Relaxed point defects in ZnCN2 (I-4m2)

Each is one defect in a periodic cell, named by the atoms that it adds and removes. Nearby atoms may have rearranged, and its site needn't be the most stable one. Unless it was free, the lattice is the bulk crystal's, which may come from another functional.

One interstitial N atom (C16N33Zn16, charge -2, atomic moments summing to 0.8 μB), loosely relaxed in r2SCAN:
65
Lattice="6.7029 6.7029 0 -6.7029 6.7029 0 0 6.7029 9.2521" pbc="T T T"
Zn -3.333 9.995 0.041
Zn 0.009 10.002 0.044
Zn -3.39 6.866 0.094
Zn 0.052 6.874 0.095
N -0.058 1.736 1.069
N -3.355 5.08 1.076
N 0.026 5.085 1.075
N 3.324 5.078 1.066
N 3.423 8.436 1.07
N 0.047 11.785 1.068
N -3.64 8.44 1.177
N 0.295 8.448 1.184
N -1.677 9.208 2.073
C -3.357 5.038 2.299
C 0.001 5.041 2.298
C 3.339 5.063 2.289
C 3.399 8.393 2.293
C 6.653 8.395 2.292
C -2.911 8.579 2.312
C -0.444 8.58 2.314
C 0.006 11.768 2.291
N -0.02 4.988 3.524
N -3.251 8.307 3.544
N -0.114 8.298 3.547
N 3.375 8.338 3.518
N -3.358 11.743 3.517
N -0.02 11.744 3.519
N 3.345 11.692 3.525
N -0.036 15.042 3.518
Zn -4.942 8.266 4.439
Zn 1.578 8.263 4.44
Zn -1.686 5.032 4.611
Zn -5.034 11.656 4.601
Zn -1.687 11.733 4.614
Zn 1.659 11.659 4.602
Zn -1.684 8.375 4.698
Zn -1.68 15.052 4.659
N -5.05 9.953 5.645
N 1.666 9.955 5.646
N 1.689 6.64 5.68
N 5.014 10.05 5.697
N 1.65 13.344 5.679
N -1.691 6.641 5.775
N -1.694 10.106 5.764
N -1.684 13.39 5.77
C -5.024 10.016 6.871
C 1.677 10.019 6.873
C 5.031 10.088 6.927
C -5.013 13.391 6.904
C 1.664 13.392 6.904
C -1.675 10.122 6.985
C -1.674 13.426 7.002
C 5.025 13.374 6.996
N 1.695 10.094 8.098
N -5.011 13.449 8.129
N 1.674 13.449 8.129
N -1.659 16.839 8.148
N 1.688 16.788 8.096
N -1.66 10.121 8.213
N 5.035 13.439 8.222
N -1.667 13.471 8.226
Zn -3.384 10.109 9.235
Zn 0.057 10.112 9.237
Zn 3.319 13.457 9.25
Zn 0.047 6.757 9.251

One interstitial Zn atom (C16N32Zn17, charge +2), loosely relaxed in r2SCAN:
65
Lattice="6.7029 6.7029 0 -6.7029 6.7029 0 0 6.7029 9.2521" pbc="T T T"
Zn -3.299 3.402 0.003
Zn -0.051 3.404 0.002
Zn -3.299 6.653 0.007
Zn -0.052 6.653 0.005
Zn 3.127 6.917 0.009
Zn -3.569 9.824 0.003
Zn 0.219 9.825 0.007
Zn -1.676 11.73 0.003
N 3.328 5.022 1.002
N 0.023 11.728 1.001
N 0.013 1.763 1.126
N -3.346 5.026 1.122
N -0.005 5.027 1.122
N -3.366 8.292 1.126
N 0.014 8.292 1.127
N 3.338 8.463 1.126
C -0.012 5.027 2.346
C 3.351 5.023 2.254
C 0.002 11.729 2.253
C 3.366 11.73 2.346
C 0 1.736 2.353
C -3.351 8.319 2.353
C 0 8.318 2.355
C 3.353 8.437 2.353
N -3.353 11.726 3.462
N 0.005 11.731 3.462
N -0.008 5.027 3.573
N -3.341 8.335 3.575
N -0.009 8.335 3.576
N 3.363 8.422 3.575
N 3.362 11.73 3.573
N -0.008 15.126 3.574
Zn -1.676 5.031 4.627
Zn 1.677 5.03 4.614
Zn -5.025 8.378 4.625
Zn -1.676 8.377 4.637
Zn 1.676 8.377 4.625
Zn -1.675 11.728 4.625
Zn 1.677 11.733 4.613
Zn -1.675 15.08 4.641
N 1.723 6.694 5.683
N -4.98 10.064 5.679
N -1.673 10.063 5.683
N 1.632 10.065 5.679
N -1.673 13.393 5.684
N 1.634 13.397 5.682
N -1.678 6.706 5.794
N 5.027 10.052 5.793
C -4.964 10.054 6.9
C -1.674 10.067 6.909
C 1.616 10.055 6.9
C -4.965 13.405 6.904
C -1.675 13.39 6.91
C 1.617 13.404 6.902
C 5.026 13.407 7.002
C -1.674 16.757 7
N 1.589 10.039 8.128
N -1.675 10.059 8.134
N -4.94 13.419 8.131
N -1.676 13.399 8.134
N 1.589 13.417 8.13
N 1.765 16.741 8.127
N 5.027 13.429 8.254
N -1.674 16.734 8.253
Zn 0.215 6.927 9.249

One interstitial C atom (C17N32Zn16, charge +4), loosely relaxed in r2SCAN:
65
Lattice="6.7029 6.7029 0 -6.7029 6.7029 0 0 6.7029 9.2521" pbc="T T T"
Zn -3.218 3.326 0.027
Zn -0.135 3.353 0.027
Zn -0.02 6.531 0.019
Zn 2.752 2.854 0.096
C -1.607 11.046 0.419
N 3.84 4.529 0.893
N 0.03 1.687 1.141
N -3.385 4.915 1.137
N -3.35 8.136 1.14
N 0.047 8.183 1.121
N 3.386 8.354 1.121
N -0.467 11.335 1.079
N 0.071 4.932 1.15
C -3.082 11.567 2.141
C 0.014 8.298 2.344
C 3.378 8.398 2.347
C -0.307 11.61 2.324
C 0.009 4.975 2.371
C -3.352 8.248 2.368
C 6.669 8.429 2.369
C 3.343 11.666 2.358
N -3.347 11.825 3.261
N -0.027 11.855 3.448
N -0.02 5.024 3.596
N -3.352 8.372 3.577
N -0.017 8.413 3.557
N 3.362 8.475 3.566
N 3.352 11.724 3.583
N -0.066 15.205 3.59
Zn 1.633 5.088 4.634
Zn -1.691 5.16 4.608
Zn -5.056 8.401 4.612
Zn 1.67 8.398 4.604
Zn -1.676 8.474 4.632
Zn 4.981 8.545 4.68
Zn 1.725 11.777 4.658
Zn -1.679 11.903 4.785
N -4.931 10.113 5.625
N -1.698 10.185 5.648
N 1.773 6.729 5.691
N -1.664 6.79 5.718
N 1.593 10.095 5.653
N 1.574 13.435 5.696
N -1.706 13.582 5.729
N 4.866 10.227 6.108
C -4.867 10.064 6.841
C -1.662 6.759 6.931
C -1.678 10.119 6.877
C 1.554 10.063 6.868
C -4.965 13.397 6.912
C 1.605 13.399 6.916
C -1.685 13.486 6.957
C 4.979 10.375 7.282
N -1.666 10.015 8.092
N 1.485 10.026 8.094
N -4.987 13.369 8.145
N 1.626 13.367 8.149
N 1.916 16.693 8.064
N -1.67 13.39 8.175
N 5.037 13.421 8.171
N -1.356 17.102 8.511
Zn 3.302 13.723 9.009
Zn 0.052 7.013 9.052
Zn -3.333 13.211 9.247
Zn 0.487 16.268 9.181

One interstitial C atom (C17N32Zn16, charge +3, atomic moments summing to 0.6 μB), loosely relaxed in r2SCAN:
65
Lattice="6.7029 6.7029 0 -6.7029 6.7029 0 0 6.7029 9.2521" pbc="T T T"
Zn -3.257 3.289 0.027
Zn -0.091 3.276 0.018
Zn -0.013 6.516 0.017
Zn -3.781 9.648 0.081
C -1.654 11.248 0.355
N 3.786 4.643 0.953
N -0.43 11.595 0.955
N 0.01 1.63 1.149
N -3.384 4.902 1.128
N 0.065 4.898 1.131
N -3.348 8.144 1.138
N 0.017 8.192 1.117
N 3.367 8.325 1.138
C -3.097 11.588 2.204
C -0.253 11.667 2.224
C 0.005 8.3 2.342
C 0.022 4.956 2.354
C -3.356 8.254 2.364
C 3.374 8.385 2.365
C 6.663 8.403 2.375
C 3.345 11.658 2.351
N -3.343 11.825 3.346
N -0.011 11.805 3.383
N -0.001 5.025 3.578
N -3.361 8.374 3.576
N -0.008 8.402 3.557
N 3.369 8.48 3.584
N 3.356 11.725 3.576
N -0.066 15.204 3.596
Zn -1.675 5.133 4.625
Zn 1.663 5.089 4.623
Zn 1.672 8.389 4.624
Zn -1.676 8.485 4.631
Zn 1.691 11.764 4.616
Zn 1.645 15.104 4.62
Zn 4.994 8.568 4.721
Zn -1.671 11.893 4.72
N -4.934 10.112 5.649
N 1.743 6.725 5.709
N -1.661 6.801 5.697
N 1.598 10.098 5.664
N -1.681 10.191 5.666
N 1.584 13.419 5.692
N -1.691 13.56 5.723
N 4.976 10.236 6.069
C -1.663 6.785 6.914
C 1.59 10.049 6.881
C -4.907 10.053 6.866
C -1.673 10.121 6.895
C -4.988 13.376 6.931
C 1.618 13.375 6.913
C -1.679 13.466 6.951
C 5.033 10.45 7.25
N -1.671 10.018 8.113
N 1.55 9.982 8.107
N 1.639 13.329 8.145
N 5.038 13.466 8.149
N 1.84 16.667 8.093
N -5.003 13.32 8.16
N -1.67 13.375 8.17
N -1.52 17.08 8.525
Zn 3.313 13.634 9.06
Zn 0.045 6.832 9.16
Zn -3.339 13.215 9.247
Zn 0.336 16.314 9.166

N in place of one Zn atom (C16N33Zn15, charge +1), loosely relaxed in r2SCAN:
64
Lattice="6.7029 6.7029 0 -6.7029 6.7029 0 0 6.7029 9.2521" pbc="T T T"
Zn -3.515 6.7 0.079
Zn 3.022 6.698 0.21
N -3.443 5.013 1.079
N 3.345 5.002 1.07
N -0.056 5.101 1.073
N -0.058 8.288 1.068
N -3.447 8.384 1.081
N 3.343 8.394 1.071
N -0.027 1.998 1.215
N -0.022 11.387 1.214
C -0.019 5.083 2.289
C -0.022 8.308 2.285
C -3.385 8.365 2.304
C 3.372 8.389 2.3
C -3.33 11.708 2.3
C 3.322 11.734 2.302
C -0.004 1.777 2.391
C -0.002 11.612 2.388
N 0.012 5.053 3.523
N -3.336 8.347 3.529
N 0.008 8.342 3.519
N 3.385 8.384 3.523
N -3.317 11.712 3.522
N 3.37 11.751 3.527
N 0.016 11.861 3.614
N 0.016 14.938 3.617
Zn 1.692 8.474 4.518
Zn -5.007 11.623 4.521
Zn -1.67 4.977 4.556
Zn -1.673 8.431 4.555
Zn -1.641 11.753 4.633
Zn 1.688 11.759 4.613
Zn 1.686 15.038 4.612
Zn -1.641 15.05 4.63
N 1.696 6.696 5.727
N -1.683 10.035 5.685
N 1.694 10.044 5.684
N -5.007 10.05 5.68
N 5.022 10.067 5.681
N -1.819 13.402 5.738
N -1.571 6.702 5.792
N 1.819 13.4 5.752
C -1.119 6.698 6.904
C 1.515 6.696 6.904
C -1.708 10.042 6.911
C 1.668 10.045 6.909
C -5.035 10.05 6.905
C 4.996 10.057 6.907
C -1.858 13.401 6.959
C 1.703 13.401 6.964
N -1.723 10.057 8.136
N 1.642 10.053 8.135
N -1.722 16.744 8.132
N 1.642 16.746 8.13
N -5.273 13.4 8.189
N -1.894 13.402 8.186
N 1.579 13.402 8.187
N 5.795 13.395 8.164
N 0.218 6.694 8.848
Zn 3.313 10.034 9.227
Zn -0.041 10.124 9.213
Zn -0.176 13.395 9.171
Zn -0.042 16.671 9.205
Zn 3.313 16.765 9.226

N in place of one Zn atom (C16N33Zn15, charge +3), loosely relaxed in r2SCAN:
64
Lattice="6.7029 6.7029 0 -6.7029 6.7029 0 0 6.7029 9.2521" pbc="T T T"
Zn -3.219 6.779 0.149
Zn 3.347 6.779 0.132
N -0.026 1.44 0.701
N 0.01 4.98 1.105
N -3.414 5.086 1.098
N 3.429 5.09 1.112
N 0.017 8.305 1.106
N -3.396 8.473 1.101
N 3.414 8.478 1.106
N 0.01 11.505 1.184
C -0.016 14.681 1.977
C -0.001 5.029 2.33
C -3.38 5.075 2.327
C 3.378 5.081 2.34
C 0.002 8.299 2.327
C -3.375 8.415 2.327
C 3.368 8.418 2.33
C 0.001 11.581 2.383
N -0.009 14.841 3.164
N -0.009 5.094 3.558
N -3.37 8.343 3.551
N -0.009 8.297 3.565
N 3.345 8.342 3.554
N -0.003 11.693 3.627
N -3.365 11.775 3.566
N 3.351 11.761 3.553
Zn -1.693 8.404 4.589
Zn 1.673 8.398 4.594
Zn -5.032 11.68 4.605
Zn -1.676 11.719 4.645
Zn 1.668 11.717 4.647
Zn 5.01 11.68 4.602
Zn -1.682 15.036 4.596
Zn 1.649 15.034 4.596
N -5.128 10.009 5.652
N -1.737 10.017 5.714
N 1.71 10.013 5.721
N 5.095 10.012 5.653
N -1.661 13.41 5.722
N 1.683 13.408 5.729
N -1.624 6.671 5.934
N 1.602 6.666 5.942
C -1.716 10.042 6.937
C 1.703 10.041 6.944
C -1.686 13.412 6.946
C -1.647 16.738 6.883
C 1.63 16.731 6.881
C 1.743 13.413 6.952
C -1.338 6.797 7.089
C 1.29 6.797 7.091
N -1.674 16.783 8.107
N 1.667 16.774 8.105
N -1.702 10.071 8.166
N 1.696 10.077 8.173
N -1.691 13.401 8.176
N 1.785 13.406 8.182
N -5.526 13.714 8.352
N 5.465 13.697 8.356
N -0.024 7.118 8.996
Zn -3.403 10.128 9.238
Zn -0.006 10.124 9.17
Zn 3.39 10.141 9.248
Zn 0.049 13.364 9.226
Zn -0.004 16.706 9.222

N in place of one Zn atom (C16N33Zn15, charge -1), loosely relaxed in r2SCAN:
64
Lattice="6.7029 6.7029 0 -6.7029 6.7029 0 0 6.7029 9.2521" pbc="T T T"
Zn -3.341 3.417 0.017
Zn 3.487 3.504 0.016
Zn -0.223 6.542 0.021
Zn 3.15 6.741 0.026
Zn -3.496 6.846 0.094
N 0.53 1.542 0.982
N -0.089 4.836 1.061
N -3.424 5.116 1.071
N -0.027 8.203 1.094
N 3.332 8.43 1.096
N -3.197 8.529 1.113
N 3.26 5.106 1.184
N -0.011 11.366 1.248
C -6.446 8.098 2.184
C 0.002 4.896 2.283
C -3.393 5.059 2.298
C 0.05 8.287 2.312
C 3.367 8.385 2.32
C -3.249 8.492 2.336
C 3.284 5.097 2.408
C -0.013 11.54 2.431
N 0.08 14.968 3.391
N 0.052 4.971 3.505
N 3.408 8.327 3.545
N 0.109 8.391 3.535
N 3.348 11.693 3.52
N -3.287 8.442 3.56
N -3.402 11.798 3.636
N -0.011 11.793 3.659
Zn -1.565 15.044 4.546
Zn -1.646 5.006 4.588
Zn -4.98 8.35 4.607
Zn -1.577 8.369 4.643
Zn 1.676 11.75 4.644
Zn 1.621 5.065 4.722
Zn 1.748 8.369 4.665
Zn -1.679 11.741 4.653
N -1.523 6.669 5.585
N 5.1 10.008 5.649
N -5.072 10.031 5.701
N -1.696 10.047 5.736
N 1.781 10.051 5.718
N -1.699 13.447 5.735
N 1.717 13.429 5.748
N 1.64 6.725 5.92
C 4.765 13.308 6.77
C 1.807 10.112 6.941
C -1.609 16.705 6.877
C 1.677 16.727 6.928
C -1.687 10.042 6.96
C -1.804 13.423 6.954
C 1.55 13.418 6.966
C 1.514 6.917 7.124
N 4.433 13.212 7.908
N -1.609 16.689 8.102
N -1.671 10.052 8.188
N 1.817 10.191 8.163
N -1.894 13.371 8.176
N 1.418 13.401 8.181
N 1.71 16.731 8.152
N -5.227 13.875 8.349
N 0.229 7.546 9
Zn 0.086 9.914 9.108
Zn 0.032 16.628 9.245

N in place of one Zn atom (C16N33Zn15, charge -3), loosely relaxed in r2SCAN:
64
Lattice="6.7029 6.7029 0 -6.7029 6.7029 0 0 6.7029 9.2521" pbc="T T T"
Zn 3.257 3.469 0.029
Zn 0.244 6.576 0.03
Zn -3.103 6.892 0.045
Zn 3.148 10.263 0.034
N 0.047 4.845 1.019
N 3.473 5.22 1.019
N -3.35 5.226 1.118
N -3.28 8.543 1.149
N 3.285 8.587 1.09
N -0.03 1.702 1.235
N 0.073 7.995 1.287
N -0.019 11.097 1.391
C 0.02 4.864 2.238
C 3.429 5.117 2.242
C -3.36 5.111 2.34
C 3.27 8.481 2.309
C -3.371 8.456 2.368
C -0.053 15.038 2.428
C -0.051 8.208 2.459
C -0.006 11.429 2.531
N 0 4.88 3.467
N 3.255 8.342 3.527
N -3.328 11.692 3.46
N -3.441 8.344 3.582
N 3.349 11.673 3.554
N -0.15 8.501 3.669
N 0.011 11.759 3.738
N -0.079 14.906 3.671
Zn 1.67 4.998 4.553
Zn 1.551 8.354 4.631
Zn -1.781 14.957 4.622
Zn -1.705 11.681 4.651
Zn 1.704 11.702 4.687
Zn 5.078 11.693 4.653
Zn 1.587 15.009 4.655
Zn -1.785 8.278 4.769
N 1.626 6.643 5.589
N -1.767 6.592 5.717
N 4.98 9.945 5.662
N -5.037 10.024 5.676
N -1.845 10.034 5.772
N 1.735 10.007 5.766
N -1.803 13.331 5.782
N 1.707 13.371 5.777
C -4.714 13.463 6.781
C -1.36 6.567 6.943
C 4.874 9.952 6.883
C -5.082 10.137 6.895
C 1.649 10.028 6.986
C -1.854 10.119 6.992
C -1.581 13.368 6.988
C 1.813 13.402 6.995
N 6.104 12.614 7.775
N -4.415 13.631 7.923
N 5.241 14.012 8.101
N -1.867 16.688 8.105
N 1.549 16.97 8.112
N 1.568 10.071 8.208
N -1.859 10.212 8.213
N -1.402 13.412 8.195
N 1.905 13.438 8.214
Zn -0.215 17.731 8.788
Zn -0.166 9.796 9.186
Zn 3.671 13.655 9.204

N in place of one Zn atom (C16N33Zn15, charge +2, atomic moments summing to 0.8 μB), loosely relaxed in r2SCAN:
64
Lattice="6.7029 6.7029 0 -6.7029 6.7029 0 0 6.7029 9.2521" pbc="T T T"
Zn -3.508 6.698 0.09
Zn 3.01 6.696 0.224
N -3.471 5.008 1.074
N 3.355 4.999 1.062
N -0.06 5.089 1.064
N -0.062 8.304 1.062
N -3.471 8.386 1.077
N 3.353 8.394 1.062
N -0.053 2.05 1.282
N -0.05 11.341 1.282
C -0.018 5.068 2.281
C -0.023 8.325 2.279
C -3.403 8.368 2.299
C 3.388 8.393 2.291
C -3.311 11.704 2.29
C 3.301 11.73 2.296
C 6.69 8.481 2.441
C -0.01 11.615 2.441
N 0.018 5.037 3.514
N -3.348 8.352 3.524
N 0.009 8.357 3.512
N 3.404 8.392 3.514
N -3.293 11.706 3.513
N 3.356 11.746 3.522
N 0.022 11.918 3.659
N 0.018 14.883 3.659
Zn -1.679 8.454 4.528
Zn 1.706 8.507 4.48
Zn -4.986 11.592 4.484
Zn 5.026 11.64 4.519
Zn -1.663 11.757 4.665
Zn 1.719 11.769 4.655
Zn -1.669 15.046 4.665
Zn 1.716 15.031 4.656
N 1.721 6.699 5.69
N -1.682 10.029 5.683
N 1.693 10.041 5.682
N -5.011 10.056 5.682
N 5.021 10.07 5.681
N -1.837 13.401 5.749
N -1.566 6.695 5.772
N 1.85 13.401 5.771
C -1.099 6.695 6.867
C 1.528 6.699 6.857
C -1.704 10.029 6.908
C 1.661 10.032 6.907
C -5.043 10.065 6.907
C 4.998 10.07 6.907
C -1.869 13.401 6.969
C 1.709 13.401 6.981
N -1.718 10.036 8.134
N 1.635 10.029 8.132
N 5.814 13.398 8.146
N -1.719 16.766 8.132
N 1.634 16.772 8.132
N -5.265 13.401 8.156
N -1.903 13.401 8.195
N 1.568 13.4 8.2
N 0.243 6.696 8.777
Zn 3.312 10.034 9.221
Zn -0.043 10.125 9.197
Zn -0.186 13.397 9.168
Zn -0.046 16.674 9.195
Zn 3.311 16.762 9.219

N in place of one Zn atom (C16N33Zn15, charge -2, atomic moments summing to 0.7 μB), loosely relaxed in r2SCAN:
64
Lattice="6.7029 6.7029 0 -6.7029 6.7029 0 0 6.7029 9.2521" pbc="T T T"
Zn 3.315 3.415 0.023
Zn -3.478 3.505 0.023
Zn 0.164 6.665 0.017
Zn -3.196 6.83 0.034
Zn 3.486 6.885 0.092
N 0.063 4.936 1.013
N 3.458 5.141 1.05
N -3.322 5.159 1.115
N -3.287 8.488 1.124
N 3.298 8.554 1.115
N -0.034 1.709 1.172
N 0.079 8.153 1.209
N -0.019 11.266 1.389
C 0.051 4.931 2.233
C -3.334 5.089 2.338
C -3.381 8.43 2.343
C 3.268 8.476 2.338
C -3.265 11.773 2.277
C -0.045 8.294 2.394
C 6.637 8.36 2.37
C 0.002 11.519 2.548
N 0.044 4.923 3.46
N -3.299 11.686 3.496
N -3.455 8.355 3.561
N 3.24 8.375 3.555
N -0.141 8.506 3.621
N 3.377 11.707 3.56
N -0.098 14.958 3.615
N 0.022 11.793 3.768
Zn -1.59 4.999 4.588
Zn 1.697 5.006 4.568
Zn 4.932 8.292 4.611
Zn 1.53 8.362 4.646
Zn 1.563 15.017 4.616
Zn -1.792 8.341 4.68
Zn -1.683 11.704 4.695
Zn 1.728 11.719 4.691
N 1.589 6.648 5.61
N -1.68 6.64 5.668
N -5.039 10.02 5.668
N 4.995 10.004 5.657
N -1.823 10.028 5.773
N 1.733 10.021 5.76
N -1.816 13.379 5.777
N 1.759 13.4 5.771
C -4.805 13.424 6.82
C -1.405 6.541 6.889
C 4.924 9.98 6.878
C -5.051 10.123 6.885
C 1.685 10.045 6.982
C -1.793 10.051 6.995
C -1.634 13.389 6.99
C 1.815 13.43 6.99
N 5.943 12.556 7.872
N -4.591 13.521 7.992
N -1.796 16.673 8.104
N 1.615 16.947 8.108
N -1.772 10.071 8.22
N 1.64 10.089 8.206
N -1.49 13.392 8.202
N 1.856 13.461 8.213
N 5.105 13.688 8.174
Zn -0.129 17.543 8.846
Zn -0.057 9.91 9.232

Zn in place of one N atom (C16N31Zn17, charge +1), loosely relaxed in r2SCAN:
64
Lattice="6.7029 6.7029 0 -6.7029 6.7029 0 0 6.7029 9.2521" pbc="T T T"
Zn -3.3 6.719 0.005
Zn 0.017 6.678 0.017
Zn -3.303 10.054 0
Zn 0.023 10.088 0.018
N 0.055 8.384 1.038
N 0.037 4.961 1.057
N 3.396 5.015 1.086
N -3.306 5.051 1.087
N -3.382 8.387 1.071
N 3.607 8.383 1.078
N 0.04 11.806 1.056
Zn 5.695 8.377 1.152
C -3.312 5.033 2.312
C 0.045 4.952 2.285
C -3.351 8.383 2.297
C -0.02 8.382 2.261
C 3.276 8.382 2.283
C -3.312 11.731 2.311
C 0.046 11.808 2.284
C 6.065 8.366 3.14
N 0.047 4.94 3.511
N -3.304 8.378 3.516
N -0.078 8.376 3.478
N 3.076 8.38 3.473
N 3.39 11.709 3.536
N -3.312 11.752 3.534
N 0.047 11.812 3.51
N 0.342 15.078 3.772
Zn -1.627 5.011 4.595
Zn -1.672 8.38 4.606
Zn -4.989 11.709 4.596
Zn -1.626 11.745 4.593
Zn 1.712 11.742 4.6
Zn 1.469 8.376 4.652
Zn -4.732 8.378 4.838
Zn 4.603 8.378 4.773
N -1.62 6.7 5.65
N 1.659 6.695 5.667
N -1.62 10.058 5.651
N 1.652 10.055 5.668
N 4.938 10.058 5.715
N -1.767 13.402 5.714
N -4.898 10.1 5.766
N 1.806 13.355 5.767
C -1.656 6.655 6.872
C -1.655 10.109 6.873
C 1.718 10.071 6.89
C 5.019 10.057 6.944
C -4.98 13.39 6.889
C -1.687 13.407 6.943
C -4.958 10.094 6.989
C 1.746 13.369 6.99
N 1.768 10.094 8.115
N -1.665 10.18 8.098
N 5.035 13.293 8.098
N -4.931 13.376 8.113
N -1.63 13.409 8.162
N 1.698 13.398 8.213
N -1.625 16.763 8.163
N 1.697 16.778 8.212
Zn 0.089 6.715 9.115
Zn 0.091 10.048 9.121
Zn -3.312 10.141 9.209
Zn 3.388 13.327 9.208

Zn in place of one N atom (C16N31Zn17, charge +3), loosely relaxed in r2SCAN:
64
Lattice="6.7029 6.7029 0 -6.7029 6.7029 0 0 6.7029 9.2521" pbc="T T T"
Zn 3.206 6.557 0.015
Zn -3.295 6.731 0.023
Zn -0.032 6.829 0.022
Zn -0.033 9.926 0.021
Zn -3.294 10.019 0.024
Zn 3.2 10.193 0.019
Zn -1.326 1.676 0.301
N 3.461 8.376 1.028
N 3.351 4.978 1.125
N -3.352 5.074 1.126
N -3.397 8.376 1.114
N -0.005 5.186 1.165
N 0.011 8.378 1.178
N -0.004 11.569 1.169
C 6.436 8.379 2.021
C -3.397 8.377 2.338
C 3.362 8.377 2.275
C -3.328 5.077 2.354
C 0.001 5.11 2.388
C -0.049 8.379 2.399
C 0.003 11.645 2.392
C -3.329 11.679 2.353
N -0.039 15.082 3.174
N 3.301 8.378 3.481
N 0.005 5.058 3.607
N -3.412 8.378 3.566
N -0.086 8.379 3.624
N -3.315 11.665 3.576
N 0.007 11.699 3.611
N 3.389 11.795 3.577
Zn 1.613 8.382 4.617
Zn -4.995 11.719 4.632
Zn 1.711 11.745 4.635
Zn 1.646 15.086 4.631
Zn -1.668 5.054 4.668
Zn -1.765 8.376 4.654
Zn 4.884 8.378 4.695
Zn -1.669 11.705 4.663
N 1.757 6.72 5.684
N -5.119 10.033 5.696
N 1.756 10.041 5.685
N 5.053 10.048 5.695
N -1.65 13.411 5.696
N 1.585 13.432 5.696
N -1.702 6.723 5.871
N -1.704 10.036 5.868
C 1.753 10.055 6.902
C -4.948 13.408 6.901
C -1.651 13.412 6.925
C 1.612 13.423 6.918
C 1.611 16.744 6.918
C -1.652 16.751 6.924
C -1.63 6.779 7.073
C -1.633 9.979 7.07
N 1.76 10.084 8.137
N -4.941 13.379 8.135
N 1.621 13.394 8.149
N -1.655 16.774 8.149
N 1.618 16.772 8.148
N -1.653 13.389 8.15
N -1.585 9.968 8.33
N 5.123 13.492 8.333
Zn 0.181 10.681 8.999
Zn 0.188 19.486 9.008

Zn in place of one N atom (C16N31Zn17, charge -1), loosely relaxed in r2SCAN:
64
Lattice="6.7029 6.7029 0 -6.7029 6.7029 0 0 6.7029 9.2521" pbc="T T T"
Zn -0.086 3.478 0.056
Zn -0.092 13.269 0.057
N -3.45 8.373 1.039
N -0.028 8.373 1.036
N -3.32 5.049 1.077
N 3.382 4.995 1.074
N 0.1 5.252 1.107
N 3.465 8.375 1.078
N 0.1 11.488 1.106
Zn 5.857 8.373 1.154
C -3.334 5.023 2.299
C 0.085 5.147 2.316
C -3.405 8.377 2.263
C -0.034 8.379 2.253
C 3.254 8.379 2.294
C 0.084 11.604 2.314
C -3.335 11.733 2.296
C 6.143 8.383 3.041
N 0.064 4.967 3.535
N -3.336 8.383 3.484
N -0.046 8.386 3.474
N 3.124 8.384 3.505
N 3.364 11.686 3.523
N -3.34 11.783 3.519
N 0.062 11.799 3.531
N 0.211 15.09 3.947
Zn -1.63 4.985 4.536
Zn -1.631 11.783 4.533
Zn -1.668 8.386 4.581
Zn -4.994 11.739 4.623
Zn 1.705 11.734 4.622
Zn 1.508 8.384 4.668
Zn 4.727 8.385 4.684
Zn -4.778 8.378 4.801
N -1.629 6.692 5.555
N -1.628 10.078 5.553
N 1.617 6.71 5.703
N 1.616 10.061 5.702
N 4.926 10.062 5.703
N -1.775 13.409 5.702
N -4.844 10.114 5.766
N 1.859 13.354 5.769
C -1.723 10.217 6.773
C 4.974 13.248 6.773
C 4.967 10.027 6.928
C 1.636 10.123 6.931
C -5.069 13.341 6.931
C -1.737 13.435 6.928
C -4.922 10.065 6.987
C 1.777 13.395 6.99
N -1.771 10.4 7.975
N 4.922 13.053 7.973
N 1.639 10.202 8.15
N -5.069 13.248 8.149
N -1.707 13.477 8.15
N -1.702 16.677 8.149
N 1.713 13.461 8.209
N 1.721 16.69 8.206
Zn -3.252 10.095 9.238
Zn 3.298 10.052 9.222
Zn -3.41 13.395 9.223
Zn 3.441 13.358 9.239
Zn -0.005 13.471 9.168
Zn 0.001 16.677 9.161

Zn in place of one N atom (C16N31Zn17, charge -3), loosely relaxed in r2SCAN:
64
Lattice="6.7029 6.7029 0 -6.7029 6.7029 0 0 6.7029 9.2521" pbc="T T T"
Zn -0.191 3.314 0.012
Zn 6.518 6.743 0.012
Zn 3.259 6.845 0.095
Zn 3.266 9.907 0.095
N -3.431 5.033 1.057
N 3.273 5.02 1.055
N 0.022 5.207 1.104
N -3.56 8.378 1.068
N -0.281 8.382 1.052
N 0.022 11.555 1.105
N 2.928 8.377 1.235
Zn 5.763 8.381 1.444
C -0.052 8.382 2.249
C 3.9 8.378 2.21
C -3.307 5.035 2.272
C 0.109 5.129 2.309
C -3.365 8.379 2.279
C 0.108 11.634 2.31
C -3.307 11.724 2.27
C 0.179 15.085 2.995
N 0.169 4.955 3.533
N -3.171 8.38 3.489
N 0.127 8.382 3.458
N 3.622 8.38 3.491
N -3.209 11.727 3.493
N 3.493 11.737 3.495
N 0.167 11.809 3.534
N 0.256 15.087 4.199
Zn 1.908 8.383 4.348
Zn -1.526 4.994 4.546
Zn -1.529 11.76 4.546
Zn -1.461 8.378 4.606
Zn 1.83 11.717 4.593
Zn -4.871 11.75 4.592
Zn -4.597 8.385 4.847
Zn -1.676 15.078 4.764
N -1.51 6.69 5.6
N 1.779 6.754 5.619
N 1.778 10.012 5.621
N -1.51 10.067 5.6
N -4.693 10.145 5.771
N 5.073 10.128 5.775
N -1.63 13.331 5.778
N 2.01 13.326 5.769
C 1.651 6.687 6.838
C 1.651 10.076 6.84
C -1.795 10.173 6.802
C 4.907 13.288 6.802
C -4.97 10.101 6.969
C 4.954 10.086 6.991
C -1.75 13.374 6.993
C 1.732 13.368 6.967
N -2.005 10.315 7.987
N 4.696 13.148 7.987
N 1.526 10.159 8.059
N -5.178 13.305 8.057
N 1.528 13.436 8.165
N -1.844 13.464 8.211
N -1.841 16.699 8.209
N 1.531 16.734 8.167
Zn 3.131 10.072 9.225
Zn -3.577 13.385 9.227
Zn -0.126 13.461 9.22
Zn -0.125 16.711 9.22
